Relaxed structures from a DFT study of an adatom of Sn on free-standing monolayer GaS

They can include metastable forms and reference structures, such as a clean host or a free molecule. Learned potentials proposed many of the starting structures, and made any amorphous part.

A slab (Ga72S72Sn, charge -1, net moment 1 μB), relaxed in HSE06:
145
Lattice="21.5908 0 0 -10.7954 18.6982 0 0 0 21" pbc="T T F"
S 3.693 2.041 7.02
S 1.797 5.287 7.004
S 7.256 2.071 7.1
S 10.828 2.076 7.119
S 5.412 5.212 7.116
S 9.017 5.216 7.123
S 7.209 8.343 7.148
S -1.778 17.642 7.141
S 0.037 2.147 7.227
S 14.415 2.075 7.156
S 12.608 5.215 7.153
S 16.198 5.214 7.178
S -3.605 8.304 7.205
S -0.018 8.302 7.185
S 3.606 8.331 7.154
S 10.803 8.348 7.168
S 14.391 8.339 7.189
S -5.412 11.446 7.205
S -1.808 11.414 7.19
S 1.794 11.421 7.172
S 5.403 11.442 7.181
S 9.004 11.471 7.208
S 12.587 11.471 7.21
S -3.602 14.535 7.181
S 0.001 14.527 7.17
S 3.604 14.539 7.191
S -7.223 14.586 7.23
S 7.203 14.569 7.218
S 10.787 14.599 7.248
S 1.81 17.648 7.158
S -5.378 17.651 7.161
S 5.395 17.655 7.176
S 18.046 2.107 7.304
S -1.81 5.13 7.317
S -9.024 17.733 7.282
S 9.021 17.711 7.359
Ga 5.429 3.105 8.144
Ga 1.969 3.224 8.119
Ga 3.636 0.046 8.245
Ga 7.22 0.005 8.196
Ga 10.806 0.003 8.202
Ga 14.398 -0.001 8.235
Ga 9.028 3.126 8.176
Ga 12.611 3.123 8.202
Ga 0.036 6.207 8.239
Ga 3.574 6.22 8.176
Ga 7.205 6.248 8.186
Ga 14.4 6.25 8.239
Ga 10.802 6.255 8.209
Ga 1.795 9.336 8.232
Ga 5.398 9.353 8.229
Ga 8.997 9.376 8.237
Ga -0.003 12.452 8.243
Ga 3.592 12.456 8.245
Ga -1.796 15.577 8.229
Ga 1.796 15.576 8.235
Ga 17.947 0.015 8.31
Ga 16.189 3.139 8.252
Ga 17.984 6.23 8.295
Ga -1.801 9.337 8.264
Ga -5.398 9.363 8.264
Ga 12.593 9.384 8.253
Ga -7.204 12.505 8.279
Ga -3.598 12.467 8.258
Ga 7.188 12.488 8.268
Ga 10.795 12.519 8.29
Ga -5.39 15.6 8.257
Ga 5.394 15.594 8.271
Ga 8.983 15.606 8.345
Ga -9.011 15.66 8.316
Ga 0.015 0.132 8.465
Ga -1.7 3.063 8.459
Ga 1.945 2.912 10.538
Ga 5.48 3.116 10.605
Ga 9.033 3.128 10.635
Ga 3.535 6.126 10.643
Ga 7.2 6.245 10.644
Ga 3.713 0.036 10.721
Ga 7.246 0.009 10.658
Ga 10.798 0.003 10.663
Ga 12.579 3.125 10.661
Ga 16.11 3.14 10.698
Ga 0.023 6.131 10.705
Ga 17.969 6.223 10.749
Ga 10.792 6.254 10.669
Ga 14.383 6.253 10.701
Ga -1.795 9.311 10.725
Ga 1.79 9.3 10.693
Ga 5.372 9.306 10.689
Ga -5.402 9.366 10.725
Ga 8.991 9.367 10.698
Ga 12.588 9.383 10.713
Ga -0.004 12.438 10.704
Ga 3.577 12.431 10.706
Ga 7.16 12.444 10.73
Ga -7.207 12.518 10.739
Ga -3.592 12.457 10.719
Ga -5.381 15.594 10.717
Ga -1.796 15.572 10.691
Ga 1.781 15.566 10.695
Ga 5.365 15.571 10.739
Ga 3.563 18.691 10.7
Ga 7.075 18.681 10.749
Ga 0.566 0.816 10.783
Ga 10.795 12.52 10.753
Ga 8.935 15.534 10.804
Ga -9.027 15.721 10.773
Ga 19.76 2.988 10.986
S 7.276 2.089 11.707
S 10.799 2.083 11.728
S 1.788 5.011 11.71
S 5.414 5.189 11.678
S 8.998 5.202 11.713
S 12.575 5.203 11.738
S 3.58 8.232 11.727
S 7.197 8.304 11.746
S -1.772 17.656 11.74
S 8.911 17.655 11.662
S 3.79 2.11 11.753
S 14.326 2.077 11.76
S 17.793 2.06 11.828
S -1.824 5.199 11.808
S 16.146 5.207 11.798
S 0.008 8.244 11.759
S -3.614 8.317 11.799
S 10.789 8.323 11.758
S 14.378 8.33 11.776
S -5.406 11.448 11.788
S -1.796 11.401 11.779
S 1.785 11.383 11.767
S 5.364 11.376 11.773
S 8.988 11.436 11.783
S 12.591 11.452 11.799
S -3.582 14.535 11.775
S -0.009 14.521 11.763
S 3.56 14.509 11.771
S 7.124 14.487 11.837
S -7.204 14.603 11.79
S 10.795 14.586 11.847
S 1.767 17.648 11.752
S 5.295 17.63 11.827
S -5.298 17.662 11.772
S -8.905 17.803 11.815
S -0.52 1.861 12.556
Sn 19.847 0.095 13.996

A slab (Ga72S72Sn, charge -2), relaxed in r2SCAN+rVV10:
145
Lattice="21.4627 0 0 -10.7314 18.5873 0 0 0 21" pbc="T T F"
S 16.111 5.237 7.247
S 14.246 2.023 7.251
S 3.582 2.056 7.335
S 7.148 2.062 7.305
S 10.703 2.057 7.3
S 1.792 5.199 7.336
S 5.377 5.189 7.322
S 8.955 5.191 7.307
S 12.531 5.181 7.333
S 3.583 8.304 7.341
S -1.802 17.535 7.34
S -3.573 8.256 7.405
S -0.003 8.259 7.403
S 7.173 8.316 7.357
S 10.742 8.309 7.375
S 14.297 8.294 7.398
S -5.391 11.37 7.426
S -1.8 11.352 7.402
S 1.798 11.388 7.409
S 5.372 11.419 7.385
S 8.968 11.427 7.437
S -3.606 14.448 7.406
S -0.007 14.449 7.388
S -5.386 17.543 7.394
S 1.788 17.54 7.374
S 17.864 2.106 7.494
S -1.772 5.103 7.503
S 12.487 11.423 7.477
S -7.207 14.477 7.48
S 3.609 14.501 7.45
S -0.025 2.06 7.622
S -8.986 17.573 7.553
S 5.418 17.616 7.567
S 7.225 14.562 7.72
S 8.958 17.611 7.741
S 10.626 14.577 7.756
Ga 7.152 0.005 8.412
Ga 10.722 0 8.404
Ga 1.842 3.145 8.445
Ga 5.368 3.106 8.388
Ga 8.935 3.11 8.37
Ga 12.516 3.081 8.369
Ga 15.953 3.185 8.393
Ga 3.586 6.225 8.4
Ga 7.171 6.226 8.39
Ga 10.746 6.217 8.402
Ga 14.349 6.183 8.417
Ga 5.37 9.336 8.427
Ga -1.802 15.487 8.448
Ga 3.576 0.023 8.499
Ga 14.283 0.042 8.493
Ga 0.018 6.185 8.492
Ga 17.866 6.166 8.466
Ga -5.365 9.29 8.478
Ga -1.793 9.284 8.48
Ga 1.794 9.305 8.453
Ga 8.958 9.343 8.465
Ga 12.521 9.325 8.491
Ga -7.164 12.411 8.541
Ga -3.589 12.385 8.484
Ga -0.012 12.393 8.471
Ga 3.591 12.431 8.498
Ga 7.159 12.396 8.535
Ga -5.387 15.495 8.502
Ga 1.778 15.499 8.479
Ga 10.712 12.437 8.625
Ga 5.343 15.565 8.634
Ga 19.6 3.062 8.692
Ga -8.936 15.536 8.664
Ga 0.041 0.037 8.839
Ga 17.902 0.113 8.766
Ga 8.904 15.666 9.004
Ga 7.179 0.007 10.847
Ga 10.696 0.002 10.842
Ga 15.991 2.841 10.791
Ga 5.419 3.114 10.824
Ga 8.935 3.113 10.804
Ga 12.466 3.088 10.805
Ga 1.994 3.217 10.847
Ga 3.614 6.245 10.837
Ga 7.184 6.221 10.824
Ga 10.752 6.209 10.835
Ga 3.645 0.025 10.93
Ga 14.198 0.008 10.942
Ga 14.394 6.08 10.86
Ga 17.885 6.09 10.909
Ga 0.041 6.177 10.928
Ga 16.109 9.249 10.913
Ga -1.798 9.252 10.915
Ga 1.793 9.298 10.89
Ga 5.356 9.299 10.862
Ga 8.963 9.321 10.905
Ga 12.55 9.27 10.927
Ga 7.101 12.298 10.942
Ga -3.582 12.366 10.921
Ga -0.023 12.375 10.906
Ga 3.575 12.419 10.941
Ga -5.359 15.489 10.942
Ga -1.803 15.481 10.885
Ga 1.746 15.48 10.916
Ga -7.142 12.379 10.979
Ga 17.353 0.763 11.059
Ga 10.732 12.411 11.054
Ga -8.9 15.515 11.091
Ga 5.332 15.566 11.056
Ga -1.686 2.99 11.167
Ga 10.712 18.549 11.318
Ga 8.809 15.632 11.524
S 7.187 2.083 11.904
S 10.669 2.074 11.895
S 16.137 4.963 11.929
S 5.409 5.19 11.887
S 8.958 5.172 11.893
S 12.518 5.151 11.887
S 3.594 8.273 11.946
S 7.157 8.264 11.924
S -1.796 17.554 11.936
S 3.706 2.114 11.971
S 14.12 2.081 11.981
S 0.331 2.262 11.977
S -1.749 5.185 12.022
S 1.895 5.252 11.98
S -3.579 8.193 11.971
S 10.737 8.242 11.961
S 14.335 8.176 11.954
S 0.018 8.265 11.976
S -5.345 11.31 12.006
S -1.797 11.324 11.986
S 5.306 11.287 12.012
S 1.772 11.357 11.972
S -3.563 14.437 11.983
S -0.044 14.435 11.976
S 3.498 14.47 12.04
S 1.676 17.538 11.979
S -5.275 17.569 11.977
S 8.923 11.33 12.058
S 12.551 11.31 12.051
S 6.954 14.248 12.064
S -7.083 14.422 12.078
S -8.713 17.564 12.126
S 5.248 17.676 12.063
S 10.797 14.435 12.169
S 18.614 1.711 12.704
S 8.171 16.651 13.395
Sn 20.369 -0.001 13.753

A slab (Ga72S72Sn, charge -2), relaxed in r2SCAN+rVV10:
145
Lattice="21.4627 0 0 -10.7314 18.5873 0 0 0 21" pbc="T T F"
S 14.264 2.002 7.253
S 7.158 2.064 7.345
S 10.725 2.058 7.347
S 8.964 5.176 7.338
S 16.135 5.228 7.276
S 3.578 2.063 7.375
S 1.779 5.184 7.384
S 5.375 5.176 7.357
S 12.551 5.163 7.365
S -0.018 8.233 7.438
S -3.572 8.254 7.436
S 3.571 8.28 7.362
S 7.17 8.289 7.367
S 10.748 8.285 7.38
S 14.303 8.29 7.408
S -5.386 11.373 7.43
S -1.803 11.351 7.418
S 1.78 11.361 7.42
S 5.356 11.383 7.382
S 8.964 11.396 7.426
S -0.008 14.445 7.411
S -3.603 14.453 7.422
S -1.798 17.537 7.363
S 1.79 17.527 7.397
S -5.381 17.552 7.41
S 12.495 11.41 7.46
S -7.197 14.483 7.478
S 3.596 14.477 7.459
S -1.795 5.079 7.562
S 7.179 14.512 7.615
S 10.666 14.54 7.619
S -8.99 17.586 7.569
S -0.034 2.055 7.661
S 17.822 2.05 7.661
S 5.435 17.595 7.672
S 8.939 17.631 7.767
Ga 7.16 0.006 8.44
Ga 10.728 -0.001 8.433
Ga 5.375 3.099 8.428
Ga 8.956 3.102 8.413
Ga 12.572 3.063 8.412
Ga 3.581 6.209 8.434
Ga 7.179 6.205 8.417
Ga 10.766 6.195 8.425
Ga 14.376 6.17 8.44
Ga 5.365 9.306 8.435
Ga 3.584 0.026 8.516
Ga 14.266 0.059 8.507
Ga 1.831 3.136 8.497
Ga -0.003 6.162 8.541
Ga 17.845 6.165 8.519
Ga -1.8 9.284 8.507
Ga 1.781 9.28 8.474
Ga 8.963 9.31 8.462
Ga 12.525 9.313 8.489
Ga 16.095 9.29 8.494
Ga -7.163 12.408 8.531
Ga -3.59 12.388 8.497
Ga -0.018 12.387 8.489
Ga 3.576 12.4 8.496
Ga 7.148 12.37 8.506
Ga -5.382 15.503 8.513
Ga -1.8 15.491 8.47
Ga 1.777 15.491 8.501
Ga 15.871 3.214 8.588
Ga 10.716 12.431 8.576
Ga -8.951 15.527 8.626
Ga 5.341 15.505 8.646
Ga 19.584 3.043 8.752
Ga 8.912 15.575 8.801
Ga 0.037 0.036 8.858
Ga 17.885 0.089 8.894
Ga 8.979 3.105 10.846
Ga 3.662 0.033 10.944
Ga 7.19 0.011 10.876
Ga 10.704 0.009 10.87
Ga 14.187 0.061 10.941
Ga 5.43 3.11 10.865
Ga 12.6 3.075 10.853
Ga 1.979 3.232 10.902
Ga 14.398 6.115 10.882
Ga 3.616 6.241 10.87
Ga 7.196 6.203 10.851
Ga 10.773 6.189 10.859
Ga -1.802 9.273 10.94
Ga 1.78 9.273 10.911
Ga 5.357 9.275 10.87
Ga 8.97 9.289 10.899
Ga 12.54 9.286 10.924
Ga 16.095 9.273 10.931
Ga 7.096 12.265 10.918
Ga -3.587 12.38 10.934
Ga -0.027 12.378 10.923
Ga 3.553 12.372 10.937
Ga -1.803 15.491 10.907
Ga 1.748 15.485 10.938
Ga 16.344 2.866 11.015
Ga 17.852 6.137 10.967
Ga 0.014 6.16 10.978
Ga -7.149 12.39 10.968
Ga 10.727 12.408 11.013
Ga -5.361 15.503 10.952
Ga -8.916 15.525 11.056
Ga 5.293 15.47 11.07
Ga 19.665 2.997 11.207
Ga 0.04 0.052 11.335
Ga 8.837 15.444 11.258
Ga 7.093 18.569 11.375
S 7.208 2.082 11.938
S 10.732 2.075 11.919
S 5.413 5.187 11.922
S 8.972 5.169 11.927
S 12.542 5.151 11.916
S 7.163 8.256 11.937
S 3.703 2.112 12.003
S 14.256 2.072 12.041
S 0.296 2.32 12.038
S 16.101 5.112 12.032
S 1.896 5.269 12.025
S -3.584 8.249 12.005
S 10.743 8.239 11.968
S 14.31 8.234 11.972
S 0.002 8.26 12.006
S 3.596 8.273 11.971
S -5.36 11.341 12.016
S -1.802 11.347 12.008
S 1.758 11.333 11.988
S 5.309 11.273 12.005
S 8.929 11.318 12.024
S 12.528 11.341 12.034
S -3.572 14.45 11.998
S -0.042 14.439 11.995
S 1.685 17.544 11.992
S -5.273 17.574 12.001
S -1.79 17.557 11.967
S -1.789 5.186 12.074
S 7.002 14.215 12.063
S -7.112 14.439 12.061
S 3.478 14.404 12.059
S 10.764 14.445 12.149
S -8.71 17.561 12.119
S 5.1 17.554 12.098
S 18.561 1.67 12.773
S 8.075 16.908 12.811
Sn 20.425 0.031 13.747

A slab (Ga72S72Sn, charge -2), relaxed in HSE06:
145
Lattice="21.5908 0 0 -10.7954 18.6982 0 0 0 21" pbc="T T F"
S 14.324 2.037 7.239
S 16.201 5.266 7.238
S 3.599 2.068 7.333
S 7.186 2.074 7.296
S 10.76 2.069 7.29
S 1.798 5.227 7.333
S 5.404 5.219 7.314
S 9.002 5.222 7.299
S 12.598 5.213 7.322
S 3.599 8.352 7.333
S 7.21 8.365 7.347
S -1.817 17.639 7.33
S -3.598 8.303 7.394
S -0.006 8.306 7.393
S 14.378 8.342 7.385
S 10.799 8.359 7.363
S -5.425 11.437 7.412
S -1.814 11.419 7.39
S 1.804 11.454 7.398
S 5.4 11.486 7.375
S 9.015 11.496 7.428
S -3.63 14.533 7.393
S -0.01 14.535 7.376
S 3.628 14.588 7.44
S -5.42 17.648 7.384
S 1.793 17.646 7.364
S 17.969 2.122 7.488
S -1.787 5.13 7.502
S 12.558 11.49 7.461
S -7.251 14.563 7.468
S -9.042 17.678 7.544
S -0.027 2.07 7.611
S 5.445 17.723 7.552
S 7.265 14.65 7.707
S 10.687 14.663 7.742
S 9.002 17.718 7.746
Ga 12.585 3.101 8.348
Ga 7.191 0.004 8.395
Ga 10.781 0 8.386
Ga 5.397 3.125 8.373
Ga 8.983 3.129 8.353
Ga 1.846 3.16 8.435
Ga 16.044 3.202 8.377
Ga 14.428 6.221 8.397
Ga 3.603 6.261 8.385
Ga 7.208 6.263 8.374
Ga 10.804 6.255 8.383
Ga 1.799 9.36 8.435
Ga 5.398 9.392 8.408
Ga 9.006 9.399 8.445
Ga -1.816 15.578 8.429
Ga 3.595 0.019 8.483
Ga 14.365 0.043 8.474
Ga 0.013 6.222 8.479
Ga 17.967 6.201 8.45
Ga -1.808 9.338 8.461
Ga 16.19 9.344 8.457
Ga 12.59 9.381 8.468
Ga -3.614 12.458 8.463
Ga -0.016 12.466 8.451
Ga 3.608 12.505 8.479
Ga 7.195 12.474 8.518
Ga 14.38 12.484 8.518
Ga -5.421 15.586 8.483
Ga 1.786 15.591 8.459
Ga 10.773 12.512 8.602
Ga -8.994 15.629 8.644
Ga 5.374 15.66 8.614
Ga 19.718 3.075 8.683
Ga 0.039 0.038 8.827
Ga 17.995 0.119 8.755
Ga 8.956 15.754 8.989
Ga 10.755 0.003 10.848
Ga 16.072 2.861 10.801
Ga 5.45 3.134 10.834
Ga 8.982 3.132 10.811
Ga 12.53 3.108 10.809
Ga 10.809 6.246 10.841
Ga 3.633 6.282 10.845
Ga 7.221 6.258 10.832
Ga 3.67 0.021 10.938
Ga 7.221 0.007 10.855
Ga 14.278 0.014 10.948
Ga 2 3.233 10.863
Ga 14.47 6.118 10.863
Ga 17.985 6.124 10.916
Ga 0.036 6.216 10.939
Ga -1.812 9.307 10.92
Ga 12.62 9.324 10.928
Ga 16.201 9.302 10.916
Ga 1.799 9.353 10.897
Ga 5.383 9.355 10.868
Ga 9.01 9.376 10.909
Ga -3.606 12.439 10.924
Ga -0.027 12.449 10.911
Ga 7.135 12.376 10.949
Ga 3.59 12.492 10.946
Ga -5.39 15.579 10.946
Ga -1.816 15.572 10.89
Ga 1.752 15.574 10.92
Ga -7.185 12.449 10.981
Ga 17.447 0.771 11.074
Ga 10.797 12.479 11.055
Ga -8.95 15.604 11.095
Ga 5.359 15.661 11.061
Ga -1.685 3 11.183
Ga 10.793 18.668 11.333
Ga 8.867 15.703 11.532
S 7.226 2.095 11.906
S 10.726 2.086 11.894
S 16.219 5.001 11.927
S 5.437 5.221 11.89
S 9.006 5.203 11.892
S 12.585 5.182 11.885
S 14.415 8.226 11.947
S 3.611 8.324 11.946
S 7.195 8.313 11.922
S -1.809 17.656 11.935
S 3.729 2.125 11.97
S 14.189 2.094 11.981
S 0.337 2.279 12.004
S -1.766 5.214 12.02
S 1.903 5.286 11.98
S -3.605 8.242 11.967
S 0.013 8.316 11.976
S 10.796 8.293 11.956
S -5.379 11.375 12.001
S -1.812 11.392 11.982
S 1.777 11.424 11.969
S 5.331 11.355 12.01
S 8.972 11.397 12.05
S 12.625 11.375 12.044
S -3.585 14.521 11.979
S -0.047 14.521 11.973
S 3.514 14.555 12.034
S 1.682 17.644 11.975
S -5.305 17.67 11.975
S 6.987 14.336 12.069
S -7.123 14.503 12.072
S -8.754 17.66 12.131
S 5.266 17.781 12.064
S 10.87 14.51 12.167
S 18.743 1.705 12.707
S 8.224 16.741 13.392
Sn 9.683 18.678 13.762

A slab (Ga72S72Sn, charge -2), relaxed in HSE06:
145
Lattice="21.5908 0 0 -10.7954 18.6982 0 0 0 21" pbc="T T F"
S 14.337 2.014 7.24
S 7.191 2.077 7.329
S 10.78 2.071 7.332
S 5.398 5.208 7.341
S 9.009 5.208 7.321
S 16.223 5.266 7.261
S 3.584 8.33 7.348
S 7.204 8.34 7.349
S -1.815 17.644 7.349
S 3.59 2.077 7.369
S 1.78 5.215 7.378
S 12.618 5.195 7.352
S -3.6 8.304 7.425
S -0.025 8.282 7.426
S 10.805 8.336 7.362
S 14.382 8.342 7.393
S -5.424 11.442 7.415
S -1.82 11.42 7.403
S 1.783 11.43 7.405
S 5.381 11.453 7.368
S 9.009 11.466 7.411
S 12.564 11.479 7.441
S -3.631 14.541 7.407
S -0.015 14.534 7.395
S 3.611 14.567 7.448
S 1.794 17.634 7.386
S -5.421 17.659 7.397
S -7.246 14.572 7.464
S -1.814 5.106 7.564
S 7.214 14.6 7.596
S 10.726 14.626 7.602
S -9.053 17.695 7.565
S -0.041 2.067 7.657
S 17.924 2.064 7.669
S 5.46 17.704 7.661
S 8.989 17.736 7.764
Ga 7.195 0.007 8.418
Ga 10.785 0.001 8.412
Ga 5.4 3.121 8.407
Ga 9 3.121 8.389
Ga 12.637 3.081 8.389
Ga 3.595 6.247 8.413
Ga 7.214 6.244 8.392
Ga 10.822 6.234 8.4
Ga 14.454 6.21 8.417
Ga 5.39 9.362 8.411
Ga 9.008 9.367 8.435
Ga -1.817 15.585 8.447
Ga 3.6 0.027 8.5
Ga 14.345 0.062 8.491
Ga 1.832 3.154 8.485
Ga -0.012 6.201 8.526
Ga 17.94 6.203 8.504
Ga -1.818 9.341 8.486
Ga 1.783 9.338 8.452
Ga 16.184 9.348 8.472
Ga 12.593 9.371 8.463
Ga 7.183 12.448 8.483
Ga -3.618 12.463 8.474
Ga -0.025 12.463 8.465
Ga 3.589 12.476 8.473
Ga 10.775 12.505 8.55
Ga 14.378 12.483 8.506
Ga -5.42 15.596 8.49
Ga 1.78 15.585 8.479
Ga 15.949 3.241 8.582
Ga -9.011 15.621 8.605
Ga 5.369 15.602 8.625
Ga 19.697 3.059 8.748
Ga 8.96 15.662 8.776
Ga 0.029 0.039 8.851
Ga 17.986 0.087 8.879
Ga 9.023 3.125 10.846
Ga 7.228 0.012 10.878
Ga 10.762 0.011 10.873
Ga 5.458 3.132 10.867
Ga 12.663 3.095 10.855
Ga 1.985 3.255 10.915
Ga 7.231 6.242 10.85
Ga 10.828 6.227 10.858
Ga 14.474 6.157 10.884
Ga 3.633 6.282 10.873
Ga -1.82 9.332 10.943
Ga 1.782 9.332 10.914
Ga 5.383 9.332 10.87
Ga 9.015 9.344 10.897
Ga 12.607 9.344 10.922
Ga 16.183 9.33 10.933
Ga 7.13 12.342 10.921
Ga 3.566 12.448 10.938
Ga -3.614 12.456 10.935
Ga -0.034 12.455 10.924
Ga -1.819 15.585 10.909
Ga 1.75 15.58 10.939
Ga 3.683 0.034 10.953
Ga 14.268 0.065 10.951
Ga 16.438 2.886 11.047
Ga 0.006 6.203 10.987
Ga 17.946 6.176 10.977
Ga -7.197 12.464 10.967
Ga 10.786 12.478 11.01
Ga -5.397 15.595 10.953
Ga -8.973 15.616 11.06
Ga 5.319 15.566 11.074
Ga 19.8 3.011 11.226
Ga 8.883 15.52 11.254
Ga 0.052 0.065 11.357
Ga 7.139 18.67 11.382
S 7.243 2.096 11.932
S 10.782 2.09 11.912
S 5.44 5.221 11.917
S 9.017 5.202 11.917
S 12.606 5.185 11.907
S 7.198 8.306 11.929
S 3.724 2.127 12
S 14.314 2.083 12.048
S 16.182 5.166 12.041
S 1.902 5.307 12.023
S -3.611 8.305 12.001
S -0.005 8.316 12.003
S 3.611 8.326 11.964
S 10.798 8.29 11.957
S 14.385 8.29 11.964
S 5.333 11.343 11.998
S -5.398 11.412 12.009
S -1.819 11.418 12.002
S 1.761 11.405 11.982
S 8.976 11.385 12.012
S 12.597 11.409 12.026
S -3.598 14.537 11.991
S -0.049 14.527 11.989
S 1.688 17.648 11.987
S -5.307 17.677 11.997
S -1.807 17.663 11.96
S 0.303 2.343 12.065
S -1.807 5.22 12.074
S 7.036 14.302 12.062
S -7.158 14.523 12.054
S 3.492 14.492 12.051
S 10.824 14.524 12.14
S -8.757 17.659 12.123
S 5.129 17.66 12.099
S 18.698 1.657 12.78
S 8.12 17.004 12.795
Sn 20.529 0.012 13.76

A slab (Ga72S72Sn, charge +2), relaxed in HSE06:
145
Lattice="21.5908 0 0 -10.7954 18.6982 0 0 0 21" pbc="T T F"
S -0.006 2.145 7.299
S -8.948 17.632 7.304
S 8.935 17.631 7.298
S 3.609 2.092 7.391
S 7.2 2.083 7.416
S 10.789 2.081 7.423
S 14.379 2.083 7.419
S 17.968 2.092 7.393
S -1.813 5.214 7.414
S 1.799 5.215 7.412
S 5.397 5.205 7.416
S 8.992 5.199 7.42
S 12.586 5.199 7.421
S 16.181 5.204 7.419
S -3.607 8.317 7.426
S -0.007 8.32 7.423
S 3.593 8.318 7.424
S 7.191 8.314 7.421
S 10.789 8.311 7.421
S 14.388 8.314 7.423
S -5.402 11.427 7.426
S -1.806 11.431 7.428
S 1.792 11.431 7.427
S 5.389 11.427 7.424
S 8.987 11.422 7.416
S 12.591 11.421 7.416
S -7.192 14.532 7.414
S -3.6 14.544 7.423
S -0.007 14.547 7.428
S 3.587 14.545 7.423
S 7.179 14.533 7.412
S 10.789 14.527 7.391
S -5.386 17.66 7.414
S -1.802 17.663 7.426
S 1.789 17.663 7.426
S 5.373 17.661 7.414
Ga 21.582 0.005 8.127
Ga 3.61 0.009 8.409
Ga 17.97 0.008 8.411
Ga 1.804 3.132 8.409
Ga 19.774 3.132 8.411
Ga 8.985 15.57 8.41
Ga 12.592 15.568 8.409
Ga 7.211 0.013 8.486
Ga 10.789 0.008 8.493
Ga 14.367 0.012 8.486
Ga 5.42 3.136 8.472
Ga 9 3.128 8.488
Ga 12.578 3.128 8.489
Ga 16.158 3.137 8.475
Ga 3.609 6.25 8.484
Ga 7.203 6.241 8.487
Ga 10.789 6.236 8.489
Ga 14.376 6.241 8.489
Ga 17.969 6.25 8.486
Ga -0.006 6.253 8.476
Ga 8.992 9.34 8.487
Ga 12.587 9.34 8.488
Ga -1.808 9.358 8.493
Ga 1.795 9.358 8.492
Ga 5.395 9.351 8.491
Ga 16.183 9.351 8.494
Ga 7.187 12.448 8.484
Ga 10.79 12.436 8.472
Ga 14.39 12.447 8.486
Ga -3.602 12.466 8.493
Ga -0.007 12.47 8.495
Ga 3.589 12.465 8.492
Ga -5.389 15.577 8.477
Ga -1.801 15.585 8.493
Ga 1.787 15.585 8.493
Ga 5.377 15.577 8.476
Ga -0.002 0.001 10.549
Ga 3.687 0.069 10.881
Ga 17.892 0.068 10.884
Ga 1.898 3.171 10.881
Ga 5.45 3.153 10.938
Ga 16.13 3.153 10.941
Ga 19.682 3.169 10.884
Ga -0.006 6.246 10.936
Ga 3.615 6.253 10.948
Ga 7.188 12.442 10.948
Ga 10.789 12.402 10.938
Ga 8.999 15.469 10.881
Ga 12.579 15.471 10.881
Ga -5.396 15.581 10.936
Ga 5.383 15.581 10.936
Ga 7.215 0.016 10.95
Ga 10.788 0.009 10.958
Ga 14.363 0.015 10.95
Ga 9.005 3.13 10.953
Ga 12.573 3.13 10.953
Ga 7.207 6.245 10.952
Ga 10.789 6.236 10.954
Ga 14.372 6.245 10.953
Ga 17.964 6.252 10.95
Ga 8.991 9.335 10.952
Ga 12.588 9.335 10.953
Ga -1.807 9.355 10.956
Ga 1.794 9.356 10.955
Ga 5.396 9.35 10.955
Ga 16.182 9.351 10.958
Ga 14.389 12.442 10.95
Ga -3.604 12.468 10.957
Ga -0.007 12.47 10.958
Ga 3.59 12.467 10.955
Ga -1.804 15.585 10.956
Ga 1.79 15.586 10.956
S -0.004 1.985 11.86
S -9.083 17.71 11.865
S 9.074 17.709 11.86
S 3.612 2.092 12.001
S 7.199 2.086 12.024
S 10.789 2.083 12.028
S 14.379 2.085 12.025
S 17.968 2.092 12.004
S -1.804 5.178 12.006
S 1.793 5.179 12.005
S 5.399 5.204 12.023
S 8.992 5.199 12.025
S 12.585 5.199 12.026
S 16.179 5.203 12.025
S -3.605 8.311 12.027
S -0.006 8.301 12.02
S 3.592 8.312 12.025
S 7.192 8.314 12.026
S 10.789 8.311 12.025
S 14.386 8.313 12.028
S -5.407 11.432 12.027
S -1.808 11.43 12.026
S 1.794 11.43 12.025
S 5.393 11.432 12.025
S 8.989 11.421 12.023
S 12.589 11.42 12.024
S -0.007 14.549 12.026
S 10.79 14.524 12.001
S -7.221 14.558 12.003
S -3.617 14.554 12.022
S 3.603 14.553 12.02
S 7.207 14.556 12.005
S -5.422 17.673 12.003
S -1.809 17.664 12.027
S 1.795 17.665 12.027
S 5.409 17.671 12.006
Sn -0.003 0.002 13.702
